Relaxed structures from a DFT study of N on O's site in amorphous InGaZnO4 of low density (5.24 g/cm³)

They can include metastable forms and reference structures, such as a clean host or a free molecule. Learned potentials proposed many of the starting structures, and made any amorphous part.

A periodic cell (Ga24In24NO95Zn24, charge +1), relaxed in r2SCAN:
168
Lattice="13.1922 0 0 0 13.1922 0 0 0 13.1922" pbc="T T T"
O 6.17 8.197 0.342
O 11.499 2.675 0.426
O 9.825 6.756 0.354
Ga 8.172 0.813 0.528
O 12.242 11.702 0.526
O 2.648 12.619 0.492
In 11.507 0.467 0.699
Zn 12.945 3.96 0.789
O 0.445 0.807 1.022
O 7.242 5.202 0.995
Ga 9.927 3.35 1.174
O 12.859 5.938 1.228
Zn 7.172 11.255 1.446
O 8.458 2.331 1.537
O 1.411 9.812 1.543
In 0.988 11.877 1.577
O 5.327 12.167 1.613
O 3.222 4.656 1.714
Zn 4.343 6.301 1.698
In 4.023 0.598 1.859
Zn 6.85 3.35 1.948
O 8.289 12.772 1.883
O 2.65 7.34 2.018
In 10.877 6.565 2.144
Zn 5.904 8.678 2.216
Zn 0.971 2.088 2.36
O 5.437 2.153 2.513
O 10.348 4.544 2.494
In 1.461 5.687 2.469
Ga 7.476 6.118 2.597
O 4.242 9.604 2.612
O 10.846 0.52 2.752
O 0.432 3.856 2.805
Ga 2.538 9.003 2.803
O 2.748 1.837 2.938
O 5.755 6.811 2.909
O 7.151 9.972 2.898
Zn 3.939 3.374 3.014
O 8.925 7.151 3.033
O 0.045 11.883 3.424
O 3.088 12.349 3.386
Ga 9.096 0.084 3.465
O 7.201 4.521 3.465
In 4.88 11.262 3.65
O 11.917 7.546 3.691
Ga 12.249 0.142 3.941
Zn 8.315 8.839 3.969
O 0.4 1.404 4.195
O 6.186 12.746 4.269
Zn 5.67 1.371 4.442
Zn 10.253 4.561 4.383
O 1.369 6.216 4.485
O 1.832 9.281 4.495
O 8.686 1.639 4.636
O 4.125 4.417 4.572
Zn 5.191 5.987 4.698
Zn 11.461 9.06 4.658
O 9.067 11.925 4.717
In 2.368 0.536 4.757
Zn 0.772 10.865 4.945
In 0.152 3.375 4.962
O 11.995 4.947 5.044
Ga 12.817 6.535 4.965
N 7.306 2.185 5.203
Ga 7.467 4.057 5.185
O 9.71 9.31 5.345
O 4.324 7.578 5.373
O 7.255 8.018 5.402
O 11.381 0.067 5.493
O 3.996 1.615 5.464
O 5.496 10.42 5.556
O 9.049 4.804 5.731
In 2.33 7.644 5.703
In 7.22 11.598 5.659
O 12.27 10.283 5.841
Zn 10.618 11.514 5.896
Ga 3.61 3.366 5.99
Ga 5.655 8.657 5.989
O 6.461 5.335 6.099
O 1.488 12.31 6.082
O 1.796 3.554 6.203
Zn 8.136 6.485 6.185
O 0.095 7.472 6.523
Ga 8.24 1.367 6.589
O 12.44 2.736 6.796
Ga 9.319 9.031 7.126
O 7.505 13.05 7.164
In 11.43 1.077 7.273
O 4.522 3.71 7.52
Zn 12.479 9.152 7.527
O 7.979 10.336 7.462
O 9.52 2.17 7.587
O 9.039 7.3 7.665
Zn 0.682 3.386 7.849
O 2.56 7.102 7.772
O 10.411 12.424 7.801
Zn 6.068 4.812 7.914
O 5.588 8.514 7.871
Ga 1.236 12.18 7.87
Ga 0.818 6.682 8.133
O 10.672 9.636 8.261
O 0.351 10.64 8.537
Zn 8.543 12.098 8.459
O 13.077 0.183 8.55
Ga 6.82 9.56 8.741
O 7.769 4.594 8.824
O 2.759 12.524 8.81
Ga 9.206 3.433 8.926
O 0.237 5.132 8.855
In 4.136 7.655 9.129
O 1.833 2.755 9.239
O 13.054 7.875 9.176
In 11.671 11.553 9.203
In 3.718 3.801 9.4
O 4.97 5.662 9.385
O 10.316 4.805 9.61
In 8.772 6.426 9.559
O 3.03 9.428 9.627
O 6.072 10.947 9.639
Zn 2.722 1.017 9.747
In 4.045 11.249 9.777
Zn 11.886 6.178 9.906
O 7.981 8.686 9.867
O 4.396 1.916 9.978
Zn 9.941 9.281 10.13
In 1.001 9.279 10.215
Ga 12.971 0.937 10.306
O 8.536 12.462 10.31
O 9.516 2.292 10.392
O 12.469 2.67 10.437
O 10.443 7.349 10.621
O 11.457 13.134 10.682
In 0.856 4.021 10.8
O 11.602 10.216 10.762
Ga 9.691 0.536 10.931
O 5.335 7.934 10.917
O 2.764 4.776 10.996
O 1.353 0.649 11.193
Zn 6.825 12.139 11.232
In 10.91 3.646 11.384
In 5.69 5.661 11.379
O 7.691 6.298 11.433
O 4.643 12.523 11.355
O 12.48 5.262 11.625
In 5.218 1.628 11.794
O 1.408 7.807 11.931
In 7.263 8.967 11.908
O 0.887 10.474 11.95
O 5.318 3.748 12.111
O 9.254 9.416 12.162
O 6.904 0.679 12.431
Ga 10.395 8.037 12.387
Ga 12.254 10.388 12.464
Ga 4.569 8.041 12.603
O 9.448 4.115 12.738
Zn 13.124 6.857 12.701
O 6.604 10.844 12.718
O 9.751 0.565 12.782
O 3.573 9.55 12.771
Ga 1.822 1.149 12.896
O 1.268 3.194 12.88
In 3.334 4.06 12.901
Ga 8.48 5.628 12.941
O 4.28 6.252 12.916
Ga 1.766 9.223 13.037
O 12.004 8.59 13.06
In 4.448 11.406 13.11
O 3.587 1.829 13.184

A periodic cell (Ga24In24NO95Zn24, charge +1), relaxed in HSE06:
168
Lattice="13.1922 0 0 0 13.1922 0 0 0 13.1922" pbc="T T T"
O 3.588 1.823 0
O 9.84 6.732 0.342
O 6.147 8.221 0.314
Ga 8.179 0.815 0.52
O 11.503 2.662 0.463
O 12.236 11.708 0.503
O 2.638 12.621 0.511
In 11.5 0.469 0.715
Zn 12.95 3.949 0.805
O 0.438 0.808 1.02
O 7.262 5.191 0.987
Ga 9.933 3.353 1.173
O 12.864 5.932 1.235
Zn 7.172 11.265 1.444
O 8.462 2.338 1.514
O 1.416 9.825 1.527
In 0.957 11.876 1.545
O 5.315 12.164 1.604
O 3.212 4.659 1.709
Zn 4.319 6.313 1.682
In 4.019 0.588 1.877
O 8.295 12.782 1.88
Zn 6.856 3.334 1.961
O 2.629 7.341 2.027
In 10.859 6.549 2.141
Zn 5.889 8.678 2.199
Zn 0.977 2.071 2.377
O 5.427 2.145 2.521
O 10.345 4.541 2.501
In 1.456 5.684 2.474
Ga 7.463 6.112 2.581
O 4.236 9.604 2.632
O 10.857 0.489 2.762
O 0.449 3.85 2.819
Ga 2.531 9.008 2.794
O 2.752 1.823 2.946
O 5.747 6.807 2.885
O 7.147 9.962 2.877
Zn 3.929 3.371 3.017
O 8.909 7.15 2.994
O 0.076 11.893 3.411
O 3.146 12.364 3.424
Ga 9.101 0.066 3.468
O 7.17 4.529 3.462
O 11.882 7.504 3.706
In 4.905 11.255 3.65
Ga 12.267 0.133 3.947
Zn 8.296 8.818 3.961
O 0.415 1.393 4.212
O 6.201 12.736 4.273
Zn 10.295 4.545 4.399
Zn 5.678 1.361 4.45
O 1.366 6.234 4.478
O 1.835 9.271 4.491
O 8.686 1.635 4.619
O 4.121 4.411 4.579
Zn 5.2 5.981 4.698
Zn 11.431 9.038 4.654
O 9.067 11.925 4.733
In 2.388 0.524 4.771
Zn 0.775 10.861 4.943
In 0.176 3.356 4.975
Ga 12.819 6.52 4.971
O 12.028 4.92 5.065
N 7.355 2.175 5.173
Ga 7.478 4.053 5.169
O 4.328 7.567 5.396
O 7.236 7.987 5.386
O 9.689 9.281 5.351
O 11.405 0.053 5.498
O 3.995 1.617 5.474
O 5.525 10.415 5.549
O 9.049 4.814 5.702
In 2.338 7.643 5.69
In 7.222 11.612 5.674
O 12.264 10.266 5.817
Zn 10.628 11.511 5.903
Ga 3.614 3.366 5.999
Ga 5.659 8.655 5.989
O 6.464 5.3 6.104
O 1.498 12.303 6.088
O 1.803 3.572 6.209
Zn 8.122 6.473 6.203
O 0.085 7.464 6.523
Ga 8.244 1.38 6.591
O 12.461 2.711 6.799
Ga 9.309 9.027 7.133
O 7.513 13.066 7.162
In 11.445 1.066 7.266
O 4.508 3.696 7.541
Zn 12.475 9.162 7.526
O 7.982 10.342 7.469
O 9.532 2.164 7.586
O 8.984 7.312 7.696
O 2.554 7.139 7.764
O 10.429 12.425 7.809
Zn 0.687 3.403 7.854
Zn 6.063 4.788 7.922
O 5.595 8.53 7.871
Ga 1.238 12.183 7.874
Ga 0.819 6.696 8.124
O 10.668 9.629 8.252
O 0.347 10.649 8.55
Zn 8.552 12.114 8.458
O 13.085 0.187 8.553
Ga 6.818 9.578 8.747
O 7.781 4.582 8.813
O 2.761 12.526 8.808
Ga 9.214 3.426 8.925
O 0.253 5.149 8.855
In 4.15 7.657 9.106
O 13.073 7.888 9.179
In 11.679 11.562 9.21
O 1.831 2.759 9.251
In 3.712 3.793 9.413
O 4.956 5.657 9.389
O 10.321 4.806 9.6
In 8.772 6.404 9.567
O 3.052 9.435 9.621
O 6.062 10.978 9.609
Zn 2.73 1.017 9.759
In 4.05 11.261 9.762
Zn 11.894 6.189 9.906
O 7.962 8.728 9.9
O 4.399 1.925 10.005
Zn 9.918 9.279 10.131
In 1.045 9.266 10.2
Ga 12.979 0.948 10.305
O 8.526 12.5 10.304
O 9.53 2.301 10.393
O 12.48 2.677 10.464
O 10.426 7.349 10.618
O 11.46 13.155 10.661
In 0.859 4.023 10.808
O 11.512 10.269 10.776
Ga 9.7 0.546 10.933
O 5.319 7.929 10.896
O 2.761 4.755 11.008
O 1.352 0.659 11.202
Zn 6.809 12.167 11.219
In 10.917 3.664 11.365
In 5.67 5.671 11.376
O 7.683 6.247 11.413
O 4.626 12.514 11.351
O 12.489 5.268 11.612
In 5.22 1.658 11.814
O 1.415 7.817 11.934
In 7.257 9.005 11.924
O 0.857 10.459 11.915
O 5.301 3.766 12.12
O 9.236 9.394 12.21
O 6.895 0.703 12.437
Ga 10.384 8.028 12.388
Ga 12.23 10.386 12.446
Ga 4.555 8.056 12.572
O 9.482 4.118 12.733
Zn 13.129 6.861 12.71
O 6.597 10.868 12.706
O 9.759 0.562 12.783
O 3.568 9.568 12.766
Ga 1.822 1.153 12.904
O 1.274 3.193 12.888
In 3.327 4.055 12.907
Ga 8.485 5.613 12.926
O 4.272 6.272 12.902
O 11.998 8.591 13.033
Ga 1.761 9.242 13.02
In 4.442 11.42 13.103

A periodic cell (Ga24In24NO95Zn24, net moment 1 μB), relaxed in r2SCAN:
168
Lattice="13.1922 0 0 0 13.1922 0 0 0 13.1922" pbc="T T T"
O 3.649 1.834 0.031
O 9.937 6.725 0.342
O 11.493 2.685 0.369
O 6.119 8.263 0.388
Ga 8.198 0.748 0.451
O 12.293 11.713 0.485
O 2.688 12.625 0.505
In 11.56 0.485 0.59
Zn 12.933 3.96 0.762
O 7.192 5.4 0.884
O 0.485 0.821 1.01
Ga 9.896 3.33 1.111
O 12.893 5.925 1.212
Zn 7.189 11.178 1.427
O 8.485 2.251 1.466
O 1.424 9.808 1.53
In 1.019 11.886 1.572
O 5.346 12.111 1.647
O 3.287 4.607 1.74
Zn 4.412 6.249 1.702
O 8.322 12.698 1.803
In 4.076 0.574 1.945
O 2.699 7.309 2.013
In 10.891 6.494 2.168
Zn 1.008 2.123 2.34
Zn 5.916 8.603 2.298
O 10.315 4.478 2.476
In 1.502 5.662 2.456
O 10.928 0.434 2.62
Ga 7.462 5.903 2.595
O 4.256 9.561 2.667
O 0.427 3.87 2.798
Ga 2.542 8.972 2.79
O 5.447 1.965 2.874
O 7.193 9.916 2.897
O 2.764 1.839 2.957
Zn 7.313 2.429 2.986
O 5.784 6.711 2.974
Zn 4.055 3.34 3.051
O 8.915 6.963 3.102
O 0.099 11.917 3.426
O 3.057 12.333 3.392
Ga 9.227 13.163 3.372
O 7.287 4.317 3.534
O 11.94 7.569 3.634
In 4.843 11.248 3.688
Ga 12.256 0.161 3.887
Zn 8.344 8.728 3.932
O 0.361 1.456 4.177
O 8.634 1.488 4.298
Zn 10.049 4.599 4.365
O 6.065 12.78 4.381
O 1.327 6.242 4.45
O 1.791 9.265 4.463
O 4.095 4.405 4.618
Zn 11.465 9.061 4.628
O 9.153 11.744 4.563
In 2.25 0.51 4.731
Zn 5.052 6.04 4.73
Zn 5.41 1.289 4.919
Ga 12.771 6.527 4.934
Zn 0.755 10.838 4.928
In 0.076 3.43 4.95
O 11.864 4.976 4.957
O 9.725 9.143 5.331
O 11.319 0.116 5.406
Ga 7.23 4.189 5.361
O 4.257 7.666 5.362
O 7.242 8.096 5.412
In 7.291 11.543 5.541
O 5.502 10.433 5.567
O 3.663 1.629 5.71
In 2.267 7.653 5.709
N 6.696 2.468 5.809
O 8.919 4.818 5.793
O 12.249 10.286 5.826
Zn 10.641 11.54 5.861
Ga 5.632 8.675 6.008
Ga 3.463 3.453 6.066
O 1.435 12.274 6.073
Ga 8.257 1.46 6.159
O 1.675 3.851 6.215
O 6.34 5.588 6.176
Zn 8.123 6.572 6.179
O 0.067 7.45 6.51
O 12.455 2.733 6.791
O 7.703 13.086 6.886
Ga 9.326 9.05 7.119
In 11.391 1.094 7.22
O 9.498 2.185 7.373
O 8.001 10.37 7.421
Zn 12.463 9.143 7.52
O 4.408 3.839 7.569
O 9.022 7.33 7.689
O 2.545 7.144 7.784
O 10.467 12.422 7.756
Zn 0.671 3.418 7.861
Zn 6.014 4.862 7.944
O 5.59 8.556 7.89
Ga 1.216 12.177 7.861
Ga 0.814 6.67 8.126
O 10.678 9.64 8.255
Zn 8.545 12.244 8.335
O 13.088 0.201 8.528
O 0.348 10.631 8.535
Ga 9.196 3.413 8.748
Ga 6.838 9.638 8.712
O 7.753 4.586 8.769
O 2.743 12.524 8.787
O 0.199 5.148 8.87
In 4.161 7.668 9.149
O 1.839 2.786 9.242
O 13.056 7.883 9.159
In 11.668 11.547 9.189
In 3.765 3.814 9.521
O 10.306 4.787 9.515
O 4.985 5.709 9.452
In 8.78 6.392 9.53
O 3.06 9.44 9.625
O 6.069 11.046 9.562
Zn 2.701 1.035 9.685
In 4.042 11.279 9.767
O 4.399 1.866 9.932
Zn 11.875 6.181 9.889
O 7.968 8.776 9.872
Zn 9.898 9.293 10.129
O 9.543 2.271 10.231
In 1.04 9.258 10.182
O 8.565 12.462 10.211
Ga 12.999 0.942 10.282
O 12.468 2.666 10.438
O 10.439 7.35 10.6
O 11.489 13.134 10.667
Ga 9.712 0.539 10.844
In 0.836 4.02 10.811
O 11.521 10.249 10.768
O 2.705 4.828 11.022
O 5.345 7.968 10.965
O 1.378 0.671 11.193
Zn 6.859 12.125 11.171
In 10.861 3.646 11.298
In 5.75 5.701 11.44
O 7.742 6.346 11.407
O 4.622 12.524 11.359
O 12.448 5.259 11.615
In 5.211 1.595 11.763
O 5.212 3.748 11.881
O 1.427 7.805 11.92
In 7.249 8.939 11.921
O 0.889 10.475 11.891
O 9.234 9.37 12.222
O 6.922 0.653 12.356
Ga 10.43 8.036 12.373
Ga 12.263 10.4 12.426
Ga 4.544 8.053 12.64
O 9.776 0.572 12.692
O 9.415 4.11 12.678
Zn 13.134 6.848 12.686
O 6.619 10.853 12.675
O 3.558 9.571 12.771
Ga 1.882 1.141 12.903
O 1.295 3.192 12.896
In 3.341 4.072 12.901
Ga 8.527 5.676 12.942
O 4.291 6.248 12.929
O 12.047 8.604 13.012
Ga 1.751 9.241 13.011
In 4.479 11.408 13.111

A periodic cell (Ga24In24NO95Zn24, net moment 1 μB), relaxed in HSE06:
168
Lattice="13.1922 0 0 0 13.1922 0 0 0 13.1922" pbc="T T T"
O 3.647 1.823 0.038
O 9.952 6.692 0.323
Ga 8.204 0.758 0.443
O 11.499 2.67 0.416
O 6.1 8.286 0.362
O 12.283 11.716 0.462
O 2.674 12.623 0.525
In 11.55 0.486 0.609
Zn 12.938 3.948 0.782
O 7.207 5.405 0.87
O 0.476 0.818 1.008
Ga 9.905 3.333 1.118
O 12.901 5.918 1.219
Zn 7.185 11.194 1.426
O 8.489 2.259 1.454
O 1.428 9.817 1.515
In 0.984 11.88 1.537
O 5.328 12.107 1.637
O 3.277 4.611 1.734
Zn 4.391 6.258 1.685
O 8.327 12.71 1.795
In 4.072 0.561 1.966
O 2.681 7.308 2.024
In 10.869 6.486 2.16
Zn 5.904 8.607 2.279
Zn 1.017 2.106 2.353
O 10.317 4.482 2.485
In 1.499 5.659 2.462
O 10.938 0.4 2.632
Ga 7.455 5.904 2.58
O 4.25 9.561 2.69
O 0.446 3.862 2.813
Ga 2.537 8.977 2.783
O 5.446 1.955 2.873
O 7.189 9.909 2.875
O 2.77 1.829 2.962
Zn 7.311 2.436 2.97
Zn 4.053 3.337 3.05
O 5.777 6.709 2.953
O 8.903 6.975 3.06
O 0.13 11.921 3.411
O 3.113 12.352 3.439
Ga 9.226 13.152 3.373
O 7.278 4.323 3.525
O 11.907 7.523 3.65
In 4.866 11.241 3.691
Ga 12.274 0.146 3.89
Zn 8.326 8.718 3.927
O 0.376 1.44 4.188
O 8.643 1.48 4.29
Zn 10.097 4.584 4.387
O 1.332 6.251 4.447
O 6.087 12.766 4.378
O 1.792 9.256 4.458
O 4.107 4.4 4.62
Zn 11.436 9.032 4.629
O 9.149 11.745 4.575
In 2.264 0.502 4.747
Zn 5.063 6.045 4.728
Zn 5.417 1.274 4.91
Ga 12.779 6.507 4.939
Zn 0.759 10.836 4.926
In 0.103 3.405 4.959
O 11.901 4.944 4.987
Ga 7.242 4.194 5.346
O 9.707 9.117 5.346
O 11.347 0.099 5.41
O 4.259 7.658 5.39
O 7.221 8.073 5.399
O 5.525 10.433 5.564
In 7.294 11.559 5.558
O 3.672 1.626 5.708
In 2.272 7.654 5.699
N 6.718 2.47 5.798
O 8.922 4.834 5.772
O 12.247 10.266 5.802
Zn 10.65 11.534 5.862
Ga 5.634 8.68 6.011
Ga 8.274 1.46 6.147
Ga 3.476 3.447 6.062
O 1.438 12.27 6.081
O 1.689 3.839 6.212
O 6.341 5.566 6.182
Zn 8.107 6.57 6.202
O 0.065 7.442 6.507
O 12.478 2.703 6.789
O 7.711 13.099 6.886
Ga 9.315 9.047 7.132
In 11.407 1.08 7.211
O 9.52 2.176 7.361
O 8.003 10.376 7.424
Zn 12.462 9.153 7.517
O 4.399 3.824 7.579
O 8.959 7.347 7.731
O 2.542 7.174 7.78
O 10.484 12.419 7.761
Zn 0.674 3.434 7.861
Zn 6.01 4.839 7.95
O 5.594 8.579 7.893
Ga 1.216 12.184 7.867
Ga 0.818 6.684 8.119
O 10.677 9.632 8.248
Zn 8.556 12.259 8.335
O 13.093 0.206 8.532
O 0.343 10.642 8.548
Ga 9.204 3.393 8.741
Ga 6.83 9.669 8.717
O 7.767 4.56 8.752
O 2.742 12.532 8.787
O 0.218 5.163 8.867
In 4.175 7.674 9.13
O 13.074 7.896 9.16
In 11.672 11.55 9.196
O 1.828 2.787 9.253
In 3.737 3.816 9.509
O 10.316 4.777 9.5
O 4.969 5.703 9.453
In 8.789 6.346 9.531
O 6.05 11.092 9.524
O 3.076 9.448 9.624
Zn 2.713 1.038 9.707
In 4.04 11.293 9.754
Zn 11.886 6.191 9.889
O 7.943 8.852 9.911
O 4.396 1.899 9.973
Zn 9.875 9.288 10.128
O 9.556 2.275 10.23
In 1.073 9.248 10.172
O 8.549 12.503 10.207
Ga 13.003 0.948 10.283
O 12.475 2.667 10.474
O 10.419 7.345 10.593
O 11.489 13.147 10.644
Ga 9.72 0.545 10.847
In 0.838 4.017 10.824
O 11.44 10.294 10.782
O 5.335 7.966 10.946
O 2.709 4.797 11.035
O 1.375 0.678 11.202
Zn 6.835 12.157 11.155
In 10.864 3.659 11.279
In 5.729 5.706 11.437
O 7.733 6.285 11.374
O 4.601 12.523 11.354
O 12.457 5.263 11.599
In 5.218 1.636 11.789
O 5.223 3.766 11.944
O 1.429 7.816 11.92
In 7.238 8.984 11.935
O 0.857 10.46 11.865
O 9.214 9.342 12.275
O 6.913 0.678 12.361
Ga 10.414 8.022 12.371
Ga 12.236 10.393 12.411
Ga 4.534 8.069 12.611
O 9.785 0.572 12.694
O 9.447 4.104 12.677
Zn 13.138 6.85 12.695
O 6.605 10.882 12.662
O 3.552 9.589 12.765
Ga 1.881 1.14 12.912
O 1.301 3.19 12.905
In 3.339 4.06 12.911
Ga 8.529 5.657 12.919
O 4.281 6.271 12.913
O 12.034 8.6 12.986
Ga 1.748 9.256 12.996
In 4.468 11.425 13.101

A periodic cell (Ga24In24NO95Zn24, charge -1), relaxed in r2SCAN:
168
Lattice="13.1922 0 0 0 13.1922 0 0 0 13.1922" pbc="T T T"
O 11.521 2.644 0.315
O 9.887 6.775 0.424
O 6.194 8.275 0.387
Ga 8.198 0.793 0.505
O 12.363 11.718 0.485
O 2.741 12.624 0.496
In 11.597 0.453 0.621
Zn 12.958 3.915 0.801
O 0.543 0.801 1.048
O 7.276 5.293 0.956
Ga 9.96 3.325 1.078
O 12.836 5.888 1.262
O 8.477 2.35 1.43
O 1.441 9.803 1.523
Zn 7.245 11.317 1.523
Zn 6.87 3.424 1.663
O 3.217 4.652 1.732
Zn 4.329 6.308 1.724
In 1.134 11.887 1.668
O 5.362 12.181 1.724
In 4.134 0.686 1.813
O 5.384 2.346 1.99
O 8.318 12.874 1.957
O 2.648 7.322 2.061
In 10.771 6.402 2.299
Zn 5.918 8.727 2.265
Zn 1.165 2.063 2.376
O 10.284 4.391 2.508
In 1.446 5.657 2.476
Ga 7.406 6.076 2.645
O 4.237 9.645 2.617
O 11.005 0.541 2.661
O 0.475 3.781 2.78
Ga 2.544 8.993 2.806
O 5.723 6.852 2.946
O 7.191 10.011 2.935
Zn 4.143 3.393 3.011
O 2.919 1.81 3.066
O 8.836 7.13 3.076
O 2.894 12.262 3.33
O 6.984 4.428 3.367
O 0.025 11.768 3.41
Ga 9.283 0.298 3.469
In 4.753 11.333 3.699
O 11.815 7.423 3.781
Ga 12.319 0.08 3.898
Zn 8.33 8.859 3.999
O 0.468 1.345 4.171
Zn 10.097 3.82 4.396
O 1.251 6.21 4.461
O 1.819 9.242 4.487
O 9.238 1.833 4.581
O 4.013 4.433 4.569
O 9.046 12.036 4.594
O 5.774 12.971 4.558
Zn 11.489 8.97 4.719
In 2.368 0.457 4.784
Zn 5.074 6.024 4.752
In 0.125 3.308 4.933
O 11.831 4.741 4.917
Ga 12.683 6.327 5.015
Zn 0.752 10.812 4.968
Ga 7.247 4.08 5.118
O 4.282 7.672 5.371
O 9.741 9.459 5.353
O 8.92 4.774 5.502
O 5.542 10.443 5.485
In 7.214 11.712 5.528
O 11.522 13.073 5.473
Zn 5.501 1.346 5.596
O 7.37 8.172 5.561
In 2.26 7.592 5.686
Zn 10.547 11.434 5.822
O 3.607 1.665 5.887
O 12.316 10.175 5.883
Ga 3.388 3.52 6.043
Ga 5.671 8.688 6.002
O 6.405 5.52 6.059
Zn 8.149 6.442 6.148
O 1.551 12.196 6.108
N 6.75 2.657 6.194
O 1.619 3.936 6.229
Ga 8.326 1.656 6.259
O 13.17 7.311 6.54
O 12.53 2.585 6.765
O 7.673 0.03 6.894
Ga 9.214 9.045 7.102
In 11.402 0.994 7.197
O 7.954 10.432 7.444
O 9.61 2.17 7.531
O 4.328 4.001 7.509
Zn 6.249 4.159 7.574
O 9.059 7.28 7.637
Zn 12.424 9.072 7.554
O 2.511 7.148 7.767
O 10.421 12.368 7.753
Zn 0.637 3.395 7.874
O 5.548 8.637 7.88
Ga 1.249 12.126 7.891
Ga 0.796 6.621 8.124
O 10.623 9.591 8.251
Zn 8.512 12.299 8.323
O 13.082 0.128 8.524
O 0.356 10.59 8.554
Ga 6.821 9.658 8.733
O 7.758 4.515 8.778
O 2.768 12.519 8.837
Ga 9.222 3.384 8.867
O 0.206 5.108 8.906
In 4.178 7.65 9.13
O 1.866 2.796 9.224
O 13.04 7.837 9.174
In 11.652 11.505 9.166
In 3.743 3.914 9.446
O 4.92 5.731 9.52
In 8.744 6.381 9.509
O 10.309 4.796 9.565
Zn 2.754 1.071 9.679
O 3.051 9.403 9.651
O 6.052 11.016 9.656
O 7.975 8.743 9.839
O 4.435 1.983 9.938
Zn 11.87 6.184 9.934
In 4.017 11.241 9.858
Zn 9.927 9.247 10.121
In 1.021 9.221 10.191
O 8.518 12.51 10.214
Ga 12.979 0.907 10.254
O 9.53 2.279 10.376
O 12.485 2.647 10.391
O 10.411 7.323 10.655
O 11.465 13.111 10.652
In 0.858 3.993 10.829
O 11.572 10.215 10.761
Ga 9.703 0.521 10.904
O 5.398 8.044 10.958
O 1.364 0.644 11.148
O 2.737 4.774 11.077
Zn 6.843 12.168 11.209
In 10.923 3.641 11.327
In 5.723 5.691 11.424
O 7.724 6.319 11.416
O 4.651 12.542 11.396
O 12.476 5.251 11.635
In 5.24 1.659 11.77
In 7.259 9.011 11.9
O 0.929 10.462 11.883
O 1.415 7.787 11.957
O 5.348 3.767 12.137
O 9.251 9.4 12.19
O 6.926 0.689 12.401
Ga 10.422 8.05 12.422
Ga 12.306 10.405 12.429
Ga 4.612 8.08 12.632
O 9.479 4.167 12.686
O 9.775 0.488 12.759
Zn 13.122 6.841 12.755
O 3.6 9.586 12.775
O 6.661 10.915 12.761
Ga 1.834 1.117 12.854
O 1.26 3.168 12.888
In 3.354 4.034 12.939
Ga 8.549 5.7 12.93
O 4.318 6.295 12.946
O 12.051 8.613 13.023
Ga 1.789 9.238 13.011
O 3.561 1.828 13.088
In 4.523 11.419 13.168
